Relaxed surfaces of BaCeO3 (R-3c)

Miller indices refer to the conventional cell with roughly a = 6.3 Å, c = 15.1 Å. A slab's termination, or an adsorbate's site, needn't be the most stable one. Unless it was free, the lattice is the bulk crystal's, which may come from another functional.

A (01-12) slab (6 Ba, 6 Ce and 18 O atoms), relaxed in r2SCAN with the first 10 atoms held:
30
Lattice="6.2066 0 0 0 6.2719 0 0 0 27.1403" pbc="T T F"
Ba 3.267 0 12.311
Ba 0.164 3.136 12.311
O 3.267 3.579 12.311
O 0.164 5.829 12.311
O 4.628 1.346 14.205
O 1.525 1.79 14.205
Ce 0.197 0 14.517
Ce 3.3 3.136 14.517
O 5.076 4.482 14.829
O 1.973 4.926 14.829
O 0.321 0.438 7.98
O 3.424 2.698 7.98
Ba 3.001 0.157 8.065
Ba 6.104 2.979 8.065
O 1.305 4.344 9.802
O 4.408 5.064 9.802
Ce 3.203 3.161 10.081
Ce 0.1 6.247 10.081
O 2.025 1.231 10.321
O 5.128 1.905 10.321
O 0.174 0.375 16.751
O 3.278 2.761 16.751
Ba 0.247 3.142 16.808
Ba 3.35 6.266 16.808
O 1.766 4.697 18.55
O 4.869 4.71 18.55
Ce 0.223 0.027 18.868
O 1.787 1.546 18.942
O 4.89 1.59 18.942
Ce 3.327 3.109 18.868

A (11-20) slab (8 Ba, 8 Ce and 24 O atoms), relaxed in r2SCAN with the first 16 atoms held:
40
Lattice="6.2066 0 0 -0.1313 8.8228 0 0 0 27.9005" pbc="T T F"
O -0.033 2.206 11.939
Ce 0 0 12.382
Ba 3.07 2.206 12.382
Ce -0.066 4.411 12.382
Ba 3.005 6.617 12.382
O -0.098 6.617 12.826
O 4.431 0.312 13.729
O 1.71 4.1 13.729
O 1.328 0.312 14.172
O 4.813 4.1 14.172
O 3.005 6.617 15.075
Ce 3.103 0 15.518
Ba -0.033 2.206 15.518
Ce 3.038 4.411 15.518
Ba -0.098 6.617 15.518
O 3.07 2.206 15.962
O 1.15 0.064 8.337
O 4.991 4.348 8.337
O 3.005 6.617 9.044
Ba -0.098 6.617 9.217
Ba -0.033 2.206 9.333
Ce 3.184 4.434 9.275
Ce 2.826 8.8 9.275
O 3.07 2.206 9.55
O 1.229 4.631 10.506
O 4.781 8.603 10.506
O 4.255 4.622 11.19
O 1.755 8.613 11.19
O 1.152 4.622 16.711
O 4.858 8.613 16.711
O 4.332 4.631 17.395
O 1.678 8.603 17.395
O -0.033 2.206 18.35
Ba 3.07 2.206 18.567
Ce 0.08 4.434 18.625
Ce 5.929 8.8 18.625
Ba 3.005 6.617 18.684
O -0.098 6.617 18.857
O 4.253 0.064 19.564
O 1.888 4.348 19.564

A (12-32) slab (12 Ba, 12 Ce and 36 O atoms), relaxed in r2SCAN with the first 23 atoms held:
60
Lattice="8.8237 0 0 -4.2733 9.8229 0 0 0 28.2579" pbc="T T F"
O 0.292 1.311 11.862
O 2.252 6.086 12.143
O 4.796 8.052 12.433
Ba 2.206 3.003 12.713
Ba 6.618 3.003 12.713
O -0.246 7.778 12.993
O 2.298 9.744 13.284
O -0.292 4.696 13.564
Ce 4.366 0.063 13.704
Ce 8.778 0.063 13.704
O 4.75 5.253 13.844
O 2.16 0.204 14.124
O 4.704 2.171 14.414
Ba -2.16 6.945 14.694
Ba 2.252 6.945 14.694
O -0.338 1.897 14.974
O 2.206 3.863 15.265
O 4.166 8.637 15.545
Ce 0 4.005 15.685
Ce 4.412 4.005 15.685
O 0.384 9.195 15.825
O 6.618 4.146 16.105
O 0.338 6.113 16.395
O 4.521 3.499 8.218
Ba 2.473 4.857 8.929
Ba 6.479 4.906 8.978
O 2.233 1.876 9.419
O 4.372 9.73 9.389
Ce 4.398 2.033 9.708
O 4.326 6.397 9.688
Ce 0.02 1.872 9.76
O 6.606 2.263 10.014
O 0.176 7.257 10
O 0.268 4.093 10.181
Ba -2.165 8.847 10.674
Ba 2.362 8.732 10.773
O 4.092 3.732 11.082
O -2.172 5.632 11.39
O 4.161 0.652 11.461
Ce 0.034 5.964 11.661
Ce 4.462 5.921 11.76
Ba 2.31 0.963 16.68
Ba 6.486 1.062 16.719
O 4.239 5.852 17.024
O -2.213 7.834 17.323
O 4.165 2.714 17.447
Ce 4.45 7.986 17.584
Ce 0.082 7.925 17.846
O 0.162 3.42 17.932
O 2.379 7.907 17.985
O 0.079 0.35 18.172
Ba 6.645 4.994 18.59
O 4.195 0.238 18.727
Ba 2.171 5.071 18.672
O -0.079 6.461 19.257
O 6.72 2.274 19.396
Ce 0.004 1.995 19.495
Ce 4.344 2.192 19.597
O 2.01 2.39 19.847
O 4.444 4.171 19.921

A (01-12) slab (12 Ba, 12 Ce and 36 O atoms), relaxed in r2SCAN with the first 28 atoms held:
60
Lattice="6.2066 0 0 0 12.5438 0 0 0 29.0342" pbc="T T F"
Ba 3.267 0 12.311
Ba 0.164 3.136 12.311
O 3.267 3.579 12.311
O 0.164 5.829 12.311
Ba 3.267 6.272 12.311
Ba 0.164 9.408 12.311
O 3.267 9.851 12.311
O 0.164 12.101 12.311
O 4.628 1.346 14.205
O 1.525 1.79 14.205
O 4.628 7.618 14.205
O 1.525 8.062 14.205
Ce 0.197 0 14.517
Ce 3.3 3.136 14.517
Ce 0.197 6.272 14.517
Ce 3.3 9.408 14.517
O 5.076 4.482 14.829
O 1.973 4.926 14.829
O 5.076 10.754 14.829
O 1.973 11.197 14.829
Ba 3.333 0 16.723
O 0.23 0.443 16.723
O 3.333 2.693 16.723
Ba 0.23 3.136 16.723
Ba 3.333 6.272 16.723
O 0.23 6.715 16.723
O 3.333 8.965 16.723
Ba 0.23 9.408 16.723
O 0.356 0.507 8.044
O 3.457 2.631 8.046
Ba 3.033 0.162 8.174
Ba 6.135 2.976 8.175
O 1.364 4.512 9.844
O 4.754 4.893 9.835
O 1.652 10.788 9.836
O 4.469 11.167 9.843
Ce 3.225 3.214 10.068
Ce 0.122 12.466 10.066
Ce 0.126 6.287 10.194
Ce 3.229 9.392 10.191
O 1.966 1.346 10.378
O 5.069 1.788 10.376
O 1.758 7.752 10.59
O 4.861 7.93 10.59
O 1.739 10.886 18.444
O 4.843 11.064 18.444
O 1.532 4.484 18.658
O 4.635 4.926 18.656
Ce 3.371 9.424 18.843
Ce 0.268 12.528 18.841
Ce 3.376 3.058 18.966
Ce 0.272 6.349 18.968
O 1.846 1.379 19.199
O 5.236 1.76 19.19
O 2.131 7.649 19.191
O 4.949 8.028 19.198
Ba 0.465 3.296 20.86
Ba 3.567 6.11 20.86
O 3.143 3.641 20.988
O 0.038 5.765 20.99
